Relaxed structures: amorphous SiO2/HfO2 with an oxide layer of 75% In and 25% Sc

Each slab has the added oxide between SiO2 below and HfO2 above. Learned potentials melted, quenched and relaxed it. DFT then relaxed only its middle, for up to 12 steps.

A slab (Hf24In6O108Sc2Si24), relaxed in r2SCAN:
164
Lattice="10.5 0 0 0 10.5 0 0 0 29" pbc="T T F"
O 8.064 9.692 5.197
O 6.904 7.275 5.438
O 8.141 2.042 5.638
O 1.685 6.778 5.708
O 9.667 7.594 5.713
O 1.143 9.414 5.702
O 4.306 6.373 5.835
Si 8.178 8.204 5.902
O 1.596 1.596 6.016
O 2.412 4.269 6.076
Si 8.206 0.493 6.192
Si 0.683 7.931 6.236
O 10.346 3.455 6.391
Si 2.838 5.842 6.362
Si 5.647 7.048 6.491
Si 0.858 0.258 6.584
Si 1.409 3.101 6.649
O 9.749 0.4 6.706
Si 8.802 3.103 6.715
O 8.108 4.556 6.89
O 5.395 8.51 7.22
O 6.993 0.261 7.287
O 7.948 8.412 7.523
O 6.148 6.028 7.639
O 0.767 7.976 7.866
O 2.857 6.079 7.956
Si 6.639 9.309 7.955
O 8.52 2.298 8.111
O 1.36 10.481 8.107
O 1.627 2.932 8.236
Si 7.375 5.182 8.207
Si 0.899 9.18 8.957
O 6.852 3.969 9.141
O 8.464 5.933 9.119
Si 3.322 5.808 9.493
Si 7.935 2.544 9.609
O 4.716 5.083 9.642
O 6.413 9.13 9.569
O 9.963 9.556 9.704
O 6.434 1.812 9.811
Si 2.112 3.147 9.772
O 3.514 2.292 9.986
O 2.223 4.75 10.044
O 1.929 9.062 10.112
O 8.926 1.417 10.401
O 3.419 7.103 10.435
In 4.982 0.571 10.53
Sc 5.249 3.506 10.533
O 8.791 3.771 10.6
Si 8.533 5.886 10.743
O 0.848 2.913 10.814
O 8.449 7.535 10.934
Si 9.307 10.456 10.882
Si 7.18 8.523 10.96
Si 2.934 8.451 11.197
O 10.108 5.607 11.359
O 4.07 9.571 11.407
O 7.803 9.936 11.439
Si 10.203 3.859 11.461
O 7.191 5.446 11.65
O 6.12 7.824 11.952
O 5.617 1.623 12.235
O 4.042 3.576 12.184
O 10.192 10.318 12.259
O 2.139 8.127 12.546
Si 6.367 6.389 12.745
In 0.949 6.596 13.022
O 10.168 3.823 13.053
O 4.929 5.784 13.191
Si 3.76 4.649 13.349
O 2.262 5.154 13.314
Sc 3.913 1.831 13.503
In 6.842 0.691 13.583
Si 9.55 0.093 13.728
O 8.921 1.595 13.743
O 2.193 1.06 13.837
O 7.262 6.544 14.059
O 8.227 9.675 14.078
O 4.895 0.194 14.27
O 3.891 3.604 14.645
Hf 9.568 3.392 14.885
O 0.801 7.235 15.039
O 10.352 10.297 15.122
O 7.507 3.477 15.151
Hf 1.668 0.648 15.649
O 4.447 7.761 15.583
O 0.868 2.673 15.701
O 6.905 0.878 15.773
O 9.825 5.184 15.796
In 6.376 6.823 15.827
Hf 4.808 9.76 15.986
O 2.722 9.5 16.094
O 2.844 5.519 16.154
Si 10.246 6.688 16.21
O 6.638 8.864 16.21
Si 7.337 2.356 16.302
Hf 8.419 9.652 16.319
Hf 2.657 3.63 16.402
Hf 2.612 7.43 16.355
O 9.025 7.725 16.398
O 3.43 1.605 16.464
O 8.956 2.107 16.582
O 6.387 2.747 17.549
O 0.746 6.846 17.524
O 0.875 0.515 17.704
O 5.941 6.284 17.672
O 5.063 10.389 17.902
O 1.272 3.534 18.053
O 3.795 3.664 18.109
Hf 10.226 2.289 18.176
O 8.302 10.302 18.173
Hf 4.591 1.801 18.252
O 3.174 7.637 18.322
O 8.913 3.357 19.022
Hf 4.955 6.724 19.239
In 6.705 10.181 19.43
Hf 1.613 0.104 19.521
O 3.039 1.576 19.549
In 7.028 3.556 19.541
Hf 1.568 6.861 19.47
Hf 2.387 3.796 19.701
O 3.216 5.609 19.749
O 5.891 1.67 19.931
O 0.371 1.541 20.019
O 0.758 5.119 20.045
O 5.65 8.489 19.997
O 0.893 8.72 19.951
O 5.798 5.089 20.068
O 1.815 3.399 21.677
O 7.071 3.396 21.685
O 1.82 6.895 21.677
O 7.071 6.889 21.682
O 1.815 10.392 21.676
O 7.065 10.399 21.684
O 4.541 3.395 21.87
O 9.791 3.399 21.881
O 4.543 6.895 21.878
O 9.792 6.899 21.874
O 4.539 10.398 21.879
O 9.785 10.395 21.868
Hf 0.401 1.645 22.157
Hf 5.656 1.647 22.168
Hf 0.406 5.149 22.162
Hf 5.658 5.144 22.165
Hf 0.405 8.649 22.159
Hf 5.653 8.646 22.165
Hf 3.068 3.395 23.261
Hf 8.319 3.396 23.272
Hf 3.067 6.894 23.265
Hf 8.321 6.896 23.267
Hf 3.065 10.395 23.263
Hf 8.319 10.395 23.265
O 1.768 1.645 23.629
O 7.021 1.649 23.644
O 7.022 5.145 23.643
O 1.77 5.151 23.639
O 1.772 8.647 23.634
O 7.024 8.645 23.635
O 4.21 1.65 23.689
O 9.463 1.641 23.685
O 4.212 5.141 23.684
O 9.465 5.151 23.69
O 4.213 8.645 23.689
O 9.466 8.648 23.686

A slab (Hf24In6O108Sc2Si24), relaxed in r2SCAN:
164
Lattice="10.5 0 0 0 10.5 0 0 0 29" pbc="T T F"
O 3.106 8.949 5.313
O 0.48 10.253 5.342
O 5.95 8.423 5.464
O 4.925 0.256 5.793
O 8.492 9.428 5.9
O 8.967 1.576 6.042
Si 4.584 9.181 5.99
Si 1.683 9.349 6.036
O 7.892 6.78 6.139
Si 9.61 0.079 6.22
Si 7.364 8.308 6.308
O 0.907 7.991 6.429
O 6.48 2.259 6.556
O 8.209 4.13 6.732
O 10.202 5.732 6.851
Si 5.309 1.259 6.997
Si 8.014 2.541 6.964
Si 8.597 5.654 7.083
O 2.145 10.183 7.348
O 3.987 2.076 7.366
Si 0.682 6.831 7.507
O 4.511 8.769 7.585
O 10.131 0.107 7.777
O 2.105 6.207 7.879
O 7.072 8.589 7.891
Si 1.116 0.447 8.341
O 5.833 0.377 8.26
O 1.533 2.036 8.326
O 8.243 2.182 8.536
Si 5.747 9.278 8.53
Si 3.064 2.583 8.564
O 3.358 4.165 8.632
O 8.265 6.064 8.633
O 0.012 7.313 8.912
Si 2.675 5.5 9.199
Si 9.167 6.788 9.746
O 3.43 1.76 9.825
O 3.849 6.526 9.875
O 1.671 10.37 9.859
Si 7.515 2.058 9.994
O 5.378 8.884 9.989
O 5.905 2.233 10.292
O 8.21 7.891 10.467
O 7.954 0.622 10.597
O 1.933 4.885 10.565
Si 4.496 7.749 10.757
O 9.541 5.686 10.862
Si 4.475 1.977 11.009
O 8.115 3.176 10.99
Si 2.758 10.176 11.132
O 3.209 8.61 11.288
O 4.198 0.467 11.577
O 3.785 3.25 11.759
O 5.735 7.4 11.805
O 1.181 2.61 11.854
Si 2.253 3.886 11.864
Si 7.34 7.896 11.87
Si 8.317 0.347 12.156
O 9.923 0.522 12.335
O 7.567 9.429 12.422
O 1.917 0.087 12.475
Si 9.27 5.673 12.468
Si 7.684 3.233 12.568
Si 0.805 1.283 12.739
O 8.02 6.703 12.751
O 6.224 3.735 12.901
O 7.815 1.629 13.142
O 8.835 4.236 13.131
O 0.115 6.122 13.141
O 2.228 4.584 13.322
O 0.629 8.57 13.792
O 0.967 1.536 14.324
Sc 5.229 4.061 14.561
O 3.984 2.466 14.706
Hf 1.327 6.122 14.664
O 8.431 8.543 14.674
In 2.057 9.684 14.713
O 2.833 7.571 14.913
Si 9.999 8.554 14.951
In 2.06 3.131 15.192
O 6.224 5.907 15.318
O 0.504 4.521 15.622
O 6.589 3.043 15.677
O 3.409 4.951 15.747
O 10.274 7.086 15.709
In 8.157 1.575 15.798
In 8.023 6.865 15.781
In 4.47 6.878 15.946
O 10.441 9.817 15.893
O 3.478 10.344 15.943
O 6.67 0.194 15.95
Sc 4.96 1.313 16.018
O 9.008 2.857 17.169
O 1.722 3.108 17.433
O 8.494 5.525 17.438
O 5.05 8.337 17.404
O 4.715 2.936 17.462
In 6.719 4.289 17.481
O 8.279 8.224 17.472
O 1.626 8.459 17.643
O 8.605 0.352 17.728
Hf 10.405 4.404 17.671
O 5.034 5.648 17.746
O 1.553 0.442 17.817
O 1.609 5.681 17.755
O 5.043 0.382 17.904
Hf 6.822 9.697 17.939
Hf 3.297 4.442 17.988
Hf 3.26 9.7 18.001
Hf 10.418 9.691 17.961
O 6.884 2.915 19.033
Hf 8.648 1.834 19.163
Hf 1.587 1.883 19.207
Hf 5.048 1.888 19.248
Hf 8.487 6.96 19.165
Hf 1.541 7.093 19.184
O 10.361 3.05 19.269
Hf 5.11 7.07 19.251
O 10.22 8.209 19.317
O 3.377 8.222 19.419
O 6.747 8.28 19.437
O 3.294 3.039 19.524
O 10.219 5.697 19.501
O 6.881 0.471 19.637
O 3.295 0.488 19.662
O 10.304 0.492 19.652
O 3.315 5.715 19.658
O 6.838 5.74 19.651
O 1.559 1.624 21.307
O 5.06 1.624 21.31
O 8.56 1.625 21.31
O 1.561 6.876 21.316
O 5.06 6.872 21.313
O 8.564 6.876 21.313
O 1.564 4.348 21.505
O 5.062 4.345 21.507
O 8.563 4.348 21.51
O 1.563 9.597 21.508
O 5.063 9.595 21.505
O 8.562 9.597 21.507
Hf 3.314 0.209 21.79
Hf 6.814 0.211 21.793
Hf 10.312 0.211 21.791
Hf 3.313 5.462 21.795
Hf 6.813 5.46 21.795
Hf 10.313 5.463 21.798
Hf 1.563 2.873 22.893
Hf 5.062 2.873 22.896
Hf 8.562 2.873 22.896
Hf 1.562 8.126 22.901
Hf 5.062 8.124 22.897
Hf 8.562 8.125 22.897
O 3.312 1.578 23.261
O 6.813 1.577 23.267
O 10.312 1.578 23.263
O 3.312 4.019 23.32
O 6.811 4.019 23.322
O 10.315 4.019 23.32
O 3.314 6.828 23.269
O 6.813 6.829 23.266
O 10.311 6.83 23.271
O 3.313 9.27 23.321
O 6.811 9.27 23.321
O 10.312 9.272 23.32

A slab (Hf24In6O108Sc2Si24), relaxed in r2SCAN:
164
Lattice="10.5 0 0 0 10.5 0 0 0 29" pbc="T T F"
O 5.563 3.87 5.313
O 8.309 4.967 5.327
O 2.836 3.386 5.547
O 0.028 6.51 5.587
O 0.514 9.245 5.703
O 0.252 3.848 5.811
O 1.137 1.319 6.005
Si 7.028 4.199 6.015
Si 9.777 5.136 6.049
O 6.629 0.207 6.208
O 9.182 0.542 6.226
O 7.637 2.713 6.223
Si 4.324 3.213 6.189
O 4.456 1.588 6.318
Si 1.472 2.885 6.284
Si 0.607 7.782 6.417
O 4.326 9.26 6.367
Si 0.201 0.11 6.538
Si 7.81 1.194 6.723
O 2.194 7.564 6.735
Si 5.103 0.162 6.76
O 6.644 5.121 7.31
Si 3.623 8.075 7.306
O 4.559 6.758 7.519
O 4.365 4.037 7.612
O 9.522 5.233 7.636
O 10.154 7.907 7.74
O 1.792 2.909 7.875
Si 5.218 5.362 8.078
O 0.399 10.289 8.159
O 7.838 1.337 8.325
O 5.194 0.178 8.367
O 3.38 8.829 8.731
Si 10.381 8.952 8.972
Si 9.81 4.779 9.154
O 9.381 3.209 9.257
Si 1.781 3.54 9.348
O 0.932 4.895 9.308
Si 4.083 10.147 9.402
O 3.064 0.829 9.709
Si 8.447 1.956 9.683
O 5.266 5.393 9.666
O 8.933 8.974 9.701
O 3.318 3.524 9.935
O 0.934 8.506 10.123
O 9.175 0.79 10.543
O 1.315 2.464 10.532
O 9.217 5.582 10.454
Si 2.929 2.108 10.697
O 7.412 2.492 10.845
O 4.846 9.967 10.826
O 5.654 7.499 10.955
Si 4.874 6.087 11.055
Si 8.793 9.803 11.098
O 3.295 6.157 11.441
Si 0.988 8.829 11.728
Si 5.785 8.934 11.661
O 7.314 9.481 11.703
O 0.789 5.134 12.041
Si 9.658 5.287 12.029
O 2.134 9.898 12.013
O 3.706 1.981 12.082
O 9.97 9.321 12.12
O 5.604 5.255 12.229
Si 8.011 2.639 12.36
O 9.139 3.793 12.398
Si 2.04 6.065 12.503
O 1.399 7.541 12.632
O 4.965 8.893 13.044
Hf 3.546 0.217 13.094
O 8.567 1.336 13.102
O 9.101 6.295 13.166
O 6.795 3.183 13.318
Si 6.001 4.542 13.572
O 2.008 1.451 13.908
O 2.525 5.38 13.907
O 5.392 0.608 14.196
In 2.333 3.408 14.312
O 4.749 4.009 14.51
O 6.676 5.576 14.653
Sc 8.292 6.779 14.933
In 9.329 1.488 14.951
O 3.171 9.985 14.965
In 5.269 9.184 15.113
In 5.566 2.17 15.395
O 7.136 8.259 15.514
O 0.045 0.012 15.62
O 0.445 2.858 15.6
O 3.969 7.599 15.662
Hf 1.867 0.681 15.834
In 4.787 5.79 15.794
O 7.623 2.247 15.969
O 3.36 2.369 15.989
O 8.895 6.886 16.978
O 5.119 4.411 17.372
O 5.534 9.576 17.363
O 2.112 9.662 17.392
O 8.977 4.272 17.501
O 5.594 6.921 17.501
O 1.87 7.086 17.498
O 5.541 1.925 17.581
Hf 0.282 3.256 17.578
O 2.05 4.347 17.564
Sc 3.644 8.101 17.648
In 0.195 8.275 17.569
O 8.927 9.403 17.587
Hf 7.227 8.167 17.655
O 1.65 1.724 17.904
Hf 7.517 2.802 17.937
Hf 3.654 2.97 17.951
O 9.392 1.812 18.13
Hf 5.485 0.304 18.998
Hf 8.985 5.644 19.025
Hf 8.885 0.137 19.121
Hf 2.152 0.163 19.123
Hf 5.461 5.617 19.074
Hf 1.92 5.748 19.058
O 3.722 6.705 19.201
O 0.083 6.814 19.233
O 7.332 6.753 19.212
O 3.771 1.441 19.285
O 7.232 1.376 19.324
O 0.242 4.224 19.497
O 7.159 4.192 19.457
O 3.774 9.43 19.485
O 7.157 9.402 19.47
O 0.273 9.765 19.5
O 3.772 4.208 19.585
O 1.974 0.122 21.184
O 5.479 0.119 21.183
O 8.977 0.123 21.184
O 1.983 5.372 21.197
O 5.482 5.371 21.197
O 8.985 5.377 21.203
O 1.978 2.845 21.389
O 5.481 2.844 21.386
O 8.981 2.849 21.392
O 1.983 8.092 21.381
O 5.481 8.09 21.382
O 8.982 8.095 21.39
Hf 0.231 3.963 21.685
Hf 3.731 3.96 21.677
Hf 7.23 3.963 21.683
Hf 0.233 9.211 21.666
Hf 3.732 9.209 21.664
Hf 7.23 9.208 21.668
Hf 1.977 1.37 22.772
Hf 5.479 1.37 22.771
Hf 8.978 1.37 22.773
Hf 1.984 6.626 22.779
Hf 5.482 6.624 22.78
Hf 8.984 6.627 22.786
O 0.226 0.076 23.141
O 3.729 0.077 23.135
O 7.228 0.076 23.14
O 0.228 2.517 23.206
O 3.729 2.518 23.201
O 7.228 2.518 23.205
O 0.239 5.33 23.161
O 3.734 5.329 23.152
O 7.232 5.329 23.158
O 0.236 7.773 23.199
O 3.732 7.774 23.2
O 7.23 7.772 23.201

A slab (Hf24In6O108Sc2Si24), relaxed in r2SCAN:
164
Lattice="10.5 0 0 0 10.5 0 0 0 29" pbc="T T F"
O 8.124 0.929 5.234
O 9.106 3.44 5.435
O 7.974 6.078 5.378
O 5.513 0.102 5.548
O 0.269 1.223 5.506
O 7.489 8.835 5.452
Si 9.298 1.867 5.873
Si 7.098 10.354 5.896
O 2.879 0.58 6.047
O 4.642 2.486 6.139
Si 7.268 7.373 6.132
Si 8.251 4.642 6.157
O 5.643 7.14 6.172
O 1.047 9.253 6.311
Si 1.318 0.357 6.427
Si 4.408 0.924 6.431
O 6.774 4.021 6.357
O 4.247 4.987 6.394
O 2.831 7.26 6.491
Si 5.257 3.793 6.826
Si 4.265 6.544 6.814
Si 1.547 7.996 7.217
O 7.22 0.104 7.508
O 9.171 1.807 7.493
O 9.016 5.047 7.546
O 0.276 7.023 7.5
O 8.074 7.434 7.565
O 4.71 0.629 8.021
O 1.049 0.831 7.964
Si 9.333 6.546 8.12
O 5.75 8.758 8.325
O 5.366 3.629 8.438
O 4.401 6.579 8.436
Si 10.263 1.562 8.645
O 2.059 8.61 8.625
Si 6.03 10.327 8.562
O 2.837 3.448 8.998
O 0.241 2.949 9.261
Si 5.214 7.636 9.396
Si 4.297 3.825 9.618
O 9.437 0.7 9.741
O 9.141 6.557 9.743
O 6.648 0.322 9.96
Si 1.516 3.506 10.06
O 6.514 7.098 10.25
Si 2.524 8.736 10.15
O 4.128 8.385 10.321
O 8.384 8.967 10.494
O 2.241 10.253 10.525
Si 8.185 0.083 10.561
O 1.109 4.908 10.684
O 4.318 5.1 10.678
Si 8.071 7.41 10.686
O 4.702 2.842 10.934
O 1.699 7.703 11.077
In 3.54 1.04 11.221
O 1.971 2.467 11.252
Si 4.543 4.194 12.049
O 8.187 0.59 12.064
In 10.163 5.432 12.074
O 8.562 6.983 12.201
O 4.875 0.34 12.439
Si 2.076 7.413 12.645
O 5.918 4.487 12.838
O 3.561 6.787 12.813
O 10.023 3.502 12.908
O 3.428 3.869 13.161
In 1.482 2.911 13.26
O 0.931 6.477 13.274
O 2.257 8.945 13.296
O 0.675 0.877 13.403
Hf 6.325 0.332 13.703
Sc 9.156 1.621 13.659
O 7.207 2.314 13.665
O 6.445 8.701 13.674
Hf 8.534 8.505 14.035
Si 6.622 3.745 14.135
Si 1.207 9.957 14.058
In 4.701 7.72 14.169
O 10.428 9.013 14.249
O 8.251 10.422 14.478
O 7.801 4.705 14.689
O 2.091 0.033 15.312
O 5.292 0.718 15.251
O 1.926 3.089 15.275
O 5.569 3.386 15.307
In 3.661 4.246 15.439
O 4.408 6.141 15.59
O 8.329 7.512 15.649
O 9.545 2.495 15.714
O 4.083 8.704 15.922
Hf 8.693 4.311 16.404
Si 2.882 9.696 16.481
Hf 0.706 2.42 16.788
Hf 5.502 1.744 16.913
O 0.172 4.475 17.02
O 1.831 8.684 17.127
O 3.832 3.18 17.267
Si 8.088 7.389 17.259
O 3.701 0.279 17.424
Hf 4.593 7.216 17.389
O 6.901 0.47 17.497
O 7.296 3.432 17.503
O 6.504 7.349 17.548
O 8.763 5.962 17.661
O 0.551 0.612 17.768
O 8.725 8.649 18.048
O 3.904 5.669 18.446
In 0.373 8.827 18.568
O 0.517 2.934 18.784
O 3.91 8.292 18.924
O 5.193 1.855 19.027
Hf 0.284 4.994 19.047
O 1.036 6.88 19.102
Hf 3.866 3.519 19.227
Hf 7.657 10.339 19.174
Hf 3.961 0.099 19.466
O 8.401 1.675 19.465
Hf 7.438 3.346 19.523
Hf 0.713 1.152 19.69
O 2.677 1.836 19.65
Sc 2.973 6.737 19.857
O 5.654 4.187 20.038
O 9.075 4.437 19.963
O 2.168 4.628 19.995
O 2.017 9.894 19.973
O 5.823 9.878 20.005
O 9.603 9.933 19.96
O 0.442 0.579 21.667
O 3.942 0.586 21.663
O 7.442 0.587 21.665
O 0.446 5.829 21.67
O 3.942 5.838 21.668
O 7.441 5.839 21.671
O 0.444 3.304 21.861
O 3.943 3.312 21.864
O 7.446 3.313 21.858
O 0.442 8.553 21.852
O 3.943 8.56 21.865
O 7.442 8.56 21.864
Hf 5.694 4.429 22.149
Hf 2.191 9.674 22.145
Hf 9.193 9.676 22.146
Hf 2.193 4.425 22.153
Hf 9.196 4.427 22.152
Hf 5.692 9.677 22.151
Hf 3.942 1.839 23.249
Hf 7.443 1.843 23.248
Hf 0.443 7.091 23.25
Hf 0.442 1.836 23.252
Hf 3.942 7.089 23.254
Hf 7.442 7.092 23.255
O 2.191 0.544 23.617
O 5.69 0.549 23.62
O 9.191 0.546 23.619
O 2.195 5.796 23.624
O 5.691 5.798 23.623
O 9.193 5.798 23.623
O 2.191 2.986 23.681
O 5.695 2.989 23.673
O 9.193 2.988 23.678
O 2.187 8.238 23.676
O 5.693 8.24 23.682
O 9.196 8.24 23.674

A slab (Hf24In6O108Sc2Si24), relaxed in r2SCAN:
164
Lattice="10.5 0 0 0 10.5 0 0 0 29" pbc="T T F"
O 7.371 4.934 5.318
O 4.651 5.591 5.29
O 2.756 3.813 5.526
O 6.246 7.569 5.505
O 1.428 1.684 5.565
O 9.384 2.866 5.56
O 9.777 0.232 5.83
Si 6.162 5.963 5.807
O 4.251 1.66 5.992
Si 10.389 1.69 6.134
Si 8.045 3.649 6.146
Si 3.29 5.213 6.109
O 2.093 6.323 6.121
O 6.211 10.37 6.131
Si 2.782 2.344 6.214
O 6.855 2.518 6.17
O 8.3 8.687 6.278
O 0.492 8.458 6.468
Si 6.706 8.83 6.451
Si 5.757 1.38 6.605
Si 9.676 9.382 6.713
Si 1.117 7.121 7.16
O 6.214 5.723 7.413
O 8.59 4.231 7.586
O 3.717 4.89 7.639
O 10.267 6.33 7.645
O 10.495 1.789 7.765
O 2.528 2.356 7.833
O 6.161 8.542 7.948
O 5.701 1.542 8.218
O 9.468 9.701 8.284
Si 9.78 4.975 8.412
Si 5.046 5.304 8.444
O 2.06 7.514 8.431
O 0.676 4.146 8.45
Si 1.121 2.605 8.607
O 4.458 6.533 9.28
Si 5.809 8.722 9.543
O 5.488 4.258 9.579
Si 3.226 7.526 9.571
O 4.155 8.858 9.685
Si 6.035 1.3 9.761
Si 9.9 9.388 9.81
O 9.094 5.143 9.88
O 6.179 10.235 10.04
O 7.604 1.804 10.143
O 10.076 7.849 10.148
O 1.268 2.385 10.174
O 0.634 10.365 10.249
O 6.707 7.678 10.392
O 5.065 2.084 10.77
O 8.716 9.886 10.814
In 8.483 6.947 11.008
O 2.515 7.12 10.951
Si 0.705 1.226 11.113
Si 5.255 3.684 11.125
Si 8.236 0.815 11.331
In 8.518 3.745 11.337
O 9.651 1.768 11.537
O 6.636 4.015 11.9
O 4.016 4.163 12.037
O 1.683 1.106 12.352
O 9.14 5.475 12.47
Si 2.214 7.455 12.496
O 7.351 0.796 12.601
O 2.352 9.04 12.692
O 0.663 7.083 12.857
O 1.024 4.545 13.436
Si 1.826 10.37 13.41
Si 10.428 5.768 13.487
O 3.132 6.552 13.494
O 5.54 8.35 13.484
Hf 2.991 4.521 13.739
In 6.786 9.826 13.948
O 0.298 10.188 13.902
O 8.646 8.463 14.196
O 2.958 0.34 14.414
O 3.699 2.881 14.788
O 5.558 0.856 14.883
Si 9.597 9.646 14.859
O 9.931 6.078 14.987
O 8.48 0.333 15.082
Sc 5.144 7.468 15.091
Si 4.018 1.303 15.153
O 6.681 6.106 15.347
O 3.088 5.152 15.723
Hf 8.243 7.061 15.843
O 3.345 8.312 15.869
O 6.649 8.603 16.106
O 10.336 8.944 16.114
In 1.902 6.925 16.183
In 7.129 1.346 16.367
O 3.55 1.308 16.705
O 5.74 2.958 16.764
Hf 3.678 3.549 17.018
O 8.479 2.777 17.455
O 0.859 5.794 17.517
O 1.659 3.193 17.578
O 8.426 5.441 17.573
In 3.266 9.664 17.571
O 5.663 0.301 17.65
O 8.557 7.991 17.725
O 8.456 0.065 17.821
O 1.317 0.26 17.821
O 5.003 5.113 17.839
Sc 10.292 4.04 17.905
Hf 6.863 4.117 17.981
O 1.737 8.201 18.127
Hf 6.765 9.147 18.142
Hf 10.329 9.339 18.181
O 4.774 8.26 18.302
O 3.683 2.742 18.983
Hf 1.735 1.717 19.077
Hf 5.129 1.34 19.319
Hf 8.61 1.461 19.3
O 10.353 2.567 19.313
Hf 5.062 6.541 19.293
Hf 1.327 6.61 19.326
Hf 8.549 6.645 19.311
O 6.778 2.601 19.362
O 3.358 0.203 19.626
O 6.84 7.723 19.576
O 10.205 7.857 19.611
O 6.819 5.27 19.733
O 10.227 5.261 19.727
O 3.194 5.848 19.726
O 6.807 0.027 19.843
O 10.121 0.058 19.803
O 1.522 1.271 21.426
O 5.017 1.269 21.42
O 8.526 1.272 21.418
O 1.523 6.519 21.423
O 5.02 6.52 21.423
O 8.523 6.523 21.42
O 1.521 3.997 21.616
O 5.018 3.999 21.612
O 8.52 4 21.613
O 1.523 9.246 21.614
O 5.019 9.248 21.618
O 8.522 9.252 21.614
Hf 3.269 5.118 21.907
Hf 6.769 5.117 21.906
Hf 10.27 5.117 21.906
Hf 3.27 10.367 21.912
Hf 6.77 10.366 21.905
Hf 10.274 10.368 21.907
Hf 1.52 2.533 23.008
Hf 5.018 2.532 23.001
Hf 8.52 2.531 23.001
Hf 1.521 7.782 23.006
Hf 5.02 7.781 23.006
Hf 8.521 7.784 23.003
O 3.271 1.244 23.38
O 6.771 1.242 23.371
O 10.271 1.243 23.378
O 3.27 3.685 23.434
O 6.767 3.682 23.427
O 10.268 3.684 23.431
O 3.27 6.492 23.378
O 6.772 6.493 23.375
O 10.271 6.494 23.374
O 3.269 8.934 23.438
O 6.771 8.933 23.431
O 10.271 8.935 23.432

A slab (Hf24In6O108Sc2Si24), relaxed in r2SCAN:
164
Lattice="10.5 0 0 0 10.5 0 0 0 29" pbc="T T F"
O 0.847 8.879 5.27
O 0.932 1.259 5.486
O 0.265 6.257 5.597
O 2.784 7.264 5.613
Si 1.23 7.497 6.041
Si 0.783 10.255 6.122
O 1.045 3.868 6.191
O 5.348 8.243 6.223
O 8.918 4.305 6.259
O 4.71 5.647 6.35
Si 10.377 4.962 6.504
Si 4.135 7.156 6.47
Si 1.398 2.364 6.615
O 9.794 10.191 6.718
O 8.168 1.87 6.841
O 2.973 2.084 6.917
O 4.761 0.127 7.007
O 6.418 3.913 7.038
O 2.071 10.156 7.14
Si 7.937 3.423 7.214
O 7.31 9.97 7.223
Si 5.804 9.42 7.291
Si 8.584 0.428 7.465
Si 3.33 0.616 7.546
Si 5.347 4.935 7.666
O 1.03 7.616 7.67
O 0.608 2.029 7.996
O 3.703 7.353 8.028
O 10.328 5.417 8.066
O 4.253 4.157 8.575
O 5.888 6.121 8.688
O 8.192 3.64 8.788
Si 0.256 6.779 8.835
O 5.713 8.797 8.794
O 9.165 0.664 8.987
Si 4.938 7.411 9.085
O 3.46 0.611 9.154
Si 10.432 1.614 9.401
O 9.564 7.575 9.551
O 1.26 6.192 10.01
Si 4.255 3.578 10.114
O 1.035 0.861 10.295
O 5.502 2.593 10.29
O 10.042 2.953 10.32
Si 8.626 3.861 10.282
Si 2.639 1.169 10.423
O 2.853 2.782 10.419
O 4.479 7.368 10.617
O 8.799 5.408 10.733
Si 9.127 7.002 11.025
O 4.305 4.812 11.174
O 7.958 3.183 11.603
Si 1.184 6.066 11.634
O 7.98 7.931 11.596
O 7.422 0.022 11.744
O 3.197 0.388 11.697
Si 4.149 6.292 11.783
In 6.364 1.722 11.879
O 10.413 7.015 12.023
O 2.603 6.525 12.273
O 0.831 4.628 12.36
Sc 9.78 3.2 12.636
Si 7.8 9.24 12.592
O 5.136 6.517 13.035
Si 2.731 0.045 13.229
O 1.233 9.861 13.207
O 10.092 1.479 13.449
O 9.158 9.464 13.468
O 5.422 1.623 13.641
O 6.628 8.704 13.595
O 3.761 9.451 13.809
Si 10.393 10.414 13.901
O 2.561 1.422 14.014
Si 6.283 7.175 14.001
O 7.569 6.247 14.094
O 9.492 4.006 14.413
In 1.193 4.822 14.494
O 3.232 4.415 14.575
O 7.725 1.812 14.962
Si 6.138 1.593 15.084
O 0.349 6.467 15.444
O 10.47 0.173 15.527
Sc 9.62 2.104 15.524
In 3.21 2.495 15.548
In 8.895 5.721 15.515
O 5.526 7.276 15.478
Hf 4.116 9.102 15.7
O 1.004 3.222 15.804
In 4.023 5.761 15.836
O 5.682 0.194 15.906
O 5.397 2.865 15.918
O 2.853 7.451 16.182
O 2.627 10.061 16.395
O 7.748 5.552 17.248
O 2.368 1.904 17.444
O 2.466 5.065 17.374
Hf 1.193 6.89 17.397
Hf 1.042 0.08 17.484
O 7.551 1.712 17.596
O 10.244 1.836 17.558
O 10.377 5.22 17.639
O 5.141 5.294 17.552
O 0.193 8.682 17.6
O 5.032 8.736 17.632
O 7.649 8.73 17.599
Hf 6.218 3.344 17.927
Hf 1.124 3.534 17.929
Hf 6.383 0.003 18.02
Hf 6.47 7.083 17.955
O 5.152 1.683 18.18
O 2.598 7.078 18.964
O 2.472 10.238 19.048
Hf 9.141 8.751 19.108
Hf 8.937 1.749 19.153
O 7.845 3.612 19.175
Hf 3.726 5.239 19.159
Hf 9.021 5.307 19.163
In 3.441 1.646 19.272
Hf 3.76 8.734 19.253
O 2.531 3.598 19.441
O 7.829 6.981 19.414
O 7.886 10.476 19.418
O 10.371 0.04 19.46
O 10.344 3.48 19.604
O 5.187 3.791 19.61
O 5.14 6.976 19.589
O 10.365 6.99 19.559
O 5.185 10.228 19.684
O 3.987 1.754 21.268
O 9.234 1.752 21.265
O 3.982 5.245 21.27
O 9.231 5.245 21.272
O 3.985 8.744 21.272
O 9.233 8.742 21.27
O 1.259 1.748 21.465
O 6.511 1.747 21.46
O 1.257 5.247 21.474
O 6.508 5.246 21.468
O 1.259 8.745 21.468
O 6.509 8.745 21.465
Hf 0.144 3.496 21.757
Hf 5.393 3.496 21.753
Hf 0.144 6.996 21.76
Hf 5.394 6.994 21.754
Hf 0.147 10.497 21.752
Hf 5.397 10.497 21.754
Hf 7.981 1.747 22.849
Hf 2.731 1.747 22.852
Hf 2.73 5.245 22.857
Hf 7.979 5.245 22.855
Hf 2.73 8.745 22.855
Hf 7.979 8.745 22.853
O 4.022 3.496 23.227
O 9.273 3.495 23.229
O 4.021 6.995 23.225
O 9.271 6.996 23.23
O 4.024 10.498 23.224
O 9.273 10.499 23.219
O 1.582 3.495 23.284
O 6.832 3.495 23.278
O 1.581 6.998 23.288
O 6.831 6.997 23.281
O 1.584 10.497 23.278
O 6.834 10.498 23.278
